Relaxed structures: In0.1875Ga0.8125As0.6875Sb0.3125/In0.25Al0.75As0.4375Sb0.5625 on InP(001)

Each layer is strained to the substrate's lattice, and an alloy is one quasirandom cell.

A superlattice of the two layers (Al18As29Ga20In10Sb19), relaxed in r2SCAN:
96
Lattice="8.3226 0 0 0 8.3226 0 0 0 36.1508" pbc="T T T"
Ga 4.1 0.063 0.755
Ga 4.151 4.105 0.788
In 0.087 8.27 0.789
Ga 0.01 4.199 0.867
As 2.116 4.162 2.239
As 6.209 4.154 2.231
As 2.194 0.007 2.312
Sb 6.156 0.013 2.351
Ga 2.123 2.098 3.676
Ga 6.194 6.119 3.72
Ga 2.14 6.231 3.653
Ga 6.214 2.208 3.778
As 0.035 2.176 5.046
As 0.014 6.156 4.977
As 4.156 6.223 5.122
As 4.136 2.095 5.185
Ga 0.075 4.193 6.452
Ga 4.076 4.199 6.511
In 8.301 8.301 6.52
Ga 4.172 8.273 6.58
As 2.063 4.279 7.886
Sb 6.243 4.172 7.998
As 2.151 8.197 8.003
As 6.168 8.291 8.097
In 2.115 2.124 9.351
Ga 6.191 2.002 9.496
Ga 2.033 6.183 9.458
Ga 6.298 6.293 9.58
Sb 8.274 2.164 11.031
As 0.042 6.144 10.952
Sb 4.124 6.222 11.086
Sb 4.187 2.094 11.168
In 0.128 8.209 12.548
Ga 8.315 4.259 12.606
Ga 4.181 4.185 12.741
Ga 4.038 8.298 12.672
As 2.062 4.182 14.068
As 6.274 4.204 14.103
Sb 6.189 8.294 14.124
As 2.141 8.307 14.205
Ga 2.08 2.121 15.517
Ga 6.258 2.17 15.543
Ga 2.096 6.203 15.537
Ga 6.242 6.162 15.602
As 0.007 2.094 16.93
As 4.167 2.107 16.935
As 0.017 6.221 16.937
As 4.158 6.207 16.949
Al 4.22 4.165 18.324
Al 8.271 4.156 18.311
Al 0.007 8.317 18.292
Al 4.165 8.307 18.297
As 6.247 4.218 19.719
As 2.077 8.265 19.679
As 6.257 8.265 19.652
Sb 2.081 4.204 19.858
Al 6.27 6.266 21.103
In 6.228 2.056 21.257
Al 2.051 6.409 21.288
In 2.131 1.917 21.424
Sb 4.226 6.382 22.748
Sb 8.252 6.309 22.879
As 4.235 1.933 22.953
Sb 8.28 2.055 23.126
In 4.185 4.122 24.353
Al 4.295 0.044 24.493
Al 8.292 4.249 24.552
Al 8.163 8.271 24.673
Sb 2.128 8.244 26.018
As 6.163 0.001 26.122
Sb 2.065 4.262 26.117
Sb 6.25 4.162 26.206
Al 6.132 6.381 27.646
Al 6.147 1.942 27.667
In 2.152 2.059 27.778
Al 2.21 6.286 27.765
As 4.216 6.3 29.195
Sb 8.292 6.31 29.199
As 4.297 2.026 29.295
Sb 8.187 2.016 29.335
Al 4.301 4.192 30.536
Al 4.192 8.288 30.72
Al 8.154 4.201 30.774
Al 8.314 8.282 30.952
Sb 2.144 4.23 32.052
As 6.139 4.253 32.178
As 6.181 8.233 32.232
As 2.154 8.259 32.19
In 6.109 2.094 33.742
Al 6.174 6.227 33.664
Al 2.136 6.296 33.671
In 2.216 2.057 33.766
Sb -0.001 6.133 35.207
Sb 0.002 2.181 35.382
Sb 4.15 6.244 35.363
As 4.158 2.086 35.514
